Relaxed structures: P63/mmc Mg(0001) on Ccce AuSn4(010)

15 cells of Mg(0001) on 3 of AuSn4(010), with [11-20] along [101]; the film is strained by +1.7% and −2.1% in the plane and +0.2% along its normal. The learned potential PET-MAD placed the film on the substrate, for up to three pairs of terminations. DFT then relaxed up to 6 Å on each side of the interface, with the rest of the substrate held and the rest of the film rigid, and the same atoms of each slab alone.

The interface (Au12Mg75Sn48), relaxed in r2SCAN+rVV10:
135
Lattice="6.5157 6.5326 0 -13.0314 6.5326 0 0 0 35.84" pbc="T T F"
Au -6.519 6.525 6.814
Au -0.003 6.525 6.814
Au -6.519 13.058 6.814
Sn -1.86 1.823 7.2
Sn -4.662 4.696 7.195
Sn 1.854 4.696 7.195
Sn -8.376 8.356 7.2
Sn -1.86 8.356 7.2
Sn -4.662 11.229 7.195
Sn 1.808 1.851 7.255
Sn -8.334 4.671 7.26
Sn -1.818 4.671 7.26
Sn -4.708 8.383 7.255
Sn 1.807 8.383 7.255
Sn -8.334 11.204 7.26
Sn 1.076 1.084 10.06
Sn -2.182 2.194 10.091
Sn -4.335 4.349 10.092
Sn 2.18 4.349 10.092
Sn -7.588 5.458 10.062
Sn -1.073 5.458 10.062
Sn 5.443 5.458 10.062
Sn -5.44 7.616 10.06
Sn 1.076 7.616 10.06
Sn -8.697 8.726 10.091
Sn -2.182 8.726 10.091
Sn -4.335 10.882 10.092
Au -6.516 3.266 11.614
Au 0 3.266 11.614
Au -9.774 6.533 11.614
Au -3.258 6.533 11.614
Au 3.258 6.533 11.614
Au -6.516 9.799 11.614
Sn -5.481 5.49 13.068
Sn -7.586 7.63 13.13
Sn -1.037 7.582 13.081
Sn -1.075 1.118 13.225
Sn -4.273 2.2 13.163
Sn -2.166 4.388 13.201
Sn 4.314 4.367 13.197
Sn 1.07 5.43 13.154
Sn -10.853 8.685 13.212
Sn -4.333 8.685 13.205
Sn -2.228 10.87 13.178
Sn -5.465 11.971 13.193
Sn -5.748 4.625 15.847
Sn 2.048 7.287 15.806
Sn -8.502 5.777 15.851
Sn -0.725 8.398 15.878
Sn 0.914 4.43 16.012
Sn 4.604 5.569 15.976
Sn -11.077 7.483 16.013
Sn -7.36 8.616 15.955
Sn -1.081 2.055 16.143
Sn -2.102 5.457 16.077
Sn -4.405 7.557 16.067
Sn -5.425 11.009 16.074
Au -2.914 9.851 16.762
Au -3.615 3.193 16.85
Au -9.723 9.783 16.866
Mg -0.212 5.851 18.518
Mg -6.35 7.145 18.515
Mg 0.885 2.576 18.599
Mg -7.378 10.396 18.576
Mg 2.752 5.009 18.747
Mg -11.575 5.953 18.734
Mg 5.052 7.011 18.75
Mg -5.382 4.245 18.818
Mg -8.549 5.023 18.799
Mg -3.288 6.456 18.776
Mg -9.289 7.985 18.757
Mg 2.018 7.953 18.786
Mg -1.227 8.716 18.801
Mg -2.119 3.532 18.946
Mg -4.367 9.424 18.884
Mg 0.965 4.373 21.224
Mg -7.211 3.903 21.333
Mg -1.993 5.3 21.342
Mg -5.055 6.111 21.279
Mg 3.205 6.547 21.314
Mg -8.122 6.901 21.303
Mg 0.187 7.437 21.26
Mg -11.173 7.772 21.284
Mg -6.044 9.091 21.274
Mg -9.064 9.975 21.256
Mg -3.797 11.268 21.336
Mg -6.846 12.11 21.264
Mg -1.105 2.135 21.357
Mg -4.126 3.081 21.37
Mg -2.902 8.277 21.353
Mg 0.623 2.567 23.883
Mg -2.418 3.438 23.883
Mg -5.459 4.309 23.883
Mg 2.794 4.744 23.883
Mg -8.499 5.18 23.883
Mg -0.246 5.615 23.883
Mg -11.54 6.051 23.883
Mg -3.287 6.486 23.883
Mg 4.966 6.922 23.883
Mg -6.328 7.357 23.883
Mg 1.926 7.793 23.883
Mg -9.368 8.228 23.883
Mg -1.115 8.664 23.883
Mg -4.156 9.535 23.883
Mg -7.196 10.406 23.883
Mg -1.151 2.158 26.48
Mg -4.192 3.029 26.48
Mg -7.232 3.9 26.48
Mg 1.021 4.336 26.48
Mg -2.02 5.207 26.48
Mg -5.06 6.078 26.48
Mg 3.193 6.513 26.48
Mg -8.101 6.949 26.48
Mg 0.152 7.384 26.48
Mg -11.142 7.82 26.48
Mg -2.889 8.255 26.48
Mg -5.929 9.126 26.48
Mg -8.97 9.997 26.48
Mg -3.757 11.304 26.48
Mg -6.798 12.175 26.48
Mg 0.623 2.567 29.098
Mg -2.418 3.438 29.098
Mg -5.459 4.309 29.098
Mg 2.795 4.745 29.098
Mg -8.499 5.18 29.098
Mg -0.246 5.616 29.098
Mg -11.54 6.051 29.098
Mg -3.287 6.487 29.098
Mg 4.967 6.922 29.098
Mg -6.327 7.358 29.098
Mg 1.926 7.793 29.098
Mg -9.368 8.229 29.098
Mg -1.115 8.664 29.098
Mg -4.155 9.535 29.098
Mg -7.196 10.406 29.098

The strained slab of P63/mmc Mg(0001) alone (Mg75), relaxed in r2SCAN+rVV10:
75
Lattice="6.5157 6.5326 0 -13.0314 6.5326 0 0 0 24" pbc="T T F"
Mg 0.623 2.562 6.787
Mg -2.417 3.434 6.791
Mg -5.458 4.301 6.794
Mg 2.797 4.739 6.789
Mg -8.499 5.175 6.79
Mg -0.245 5.61 6.788
Mg -11.54 6.049 6.786
Mg -3.286 6.479 6.792
Mg 4.967 6.918 6.79
Mg -6.326 7.352 6.789
Mg 1.925 7.789 6.787
Mg -9.365 8.225 6.788
Mg -1.116 8.659 6.785
Mg -4.153 9.53 6.79
Mg -7.193 10.401 6.789
Mg -1.155 2.16 9.408
Mg -4.199 3.034 9.406
Mg -7.242 3.9 9.407
Mg 1.016 4.336 9.407
Mg -2.024 5.207 9.408
Mg -5.067 6.076 9.406
Mg 3.185 6.518 9.404
Mg -8.108 6.949 9.406
Mg 0.146 7.387 9.403
Mg -11.146 7.82 9.407
Mg -2.896 8.253 9.408
Mg -5.937 9.124 9.406
Mg -8.976 10.001 9.407
Mg -3.764 11.302 9.409
Mg -6.802 12.175 9.406
Mg 0.625 2.554 11.999
Mg -2.415 3.425 11.999
Mg -5.456 4.296 11.999
Mg 2.797 4.732 11.999
Mg -8.497 5.167 11.999
Mg -0.244 5.603 11.999
Mg -11.537 6.038 11.999
Mg -3.284 6.474 11.999
Mg 4.969 6.909 11.999
Mg -6.325 7.345 11.999
Mg 1.928 7.781 11.999
Mg -9.366 8.216 11.999
Mg -1.112 8.652 11.999
Mg -4.153 9.523 11.999
Mg -7.194 10.394 11.999
Mg -1.148 2.146 14.597
Mg -4.189 3.017 14.597
Mg -7.23 3.888 14.597
Mg 1.024 4.323 14.597
Mg -2.017 5.194 14.597
Mg -5.058 6.065 14.597
Mg 3.196 6.501 14.597
Mg -8.098 6.936 14.597
Mg 0.155 7.372 14.597
Mg -11.139 7.807 14.597
Mg -2.886 8.243 14.597
Mg -5.926 9.114 14.597
Mg -8.967 9.985 14.597
Mg -3.755 11.291 14.597
Mg -6.795 12.162 14.597
Mg 0.625 2.555 17.215
Mg -2.415 3.426 17.215
Mg -5.456 4.297 17.215
Mg 2.797 4.733 17.215
Mg -8.497 5.168 17.215
Mg -0.243 5.604 17.215
Mg -11.537 6.039 17.215
Mg -3.284 6.475 17.215
Mg 4.969 6.91 17.215
Mg -6.325 7.346 17.215
Mg 1.929 7.781 17.215
Mg -9.365 8.217 17.215
Mg -1.112 8.652 17.215
Mg -4.153 9.523 17.215
Mg -7.193 10.394 17.215
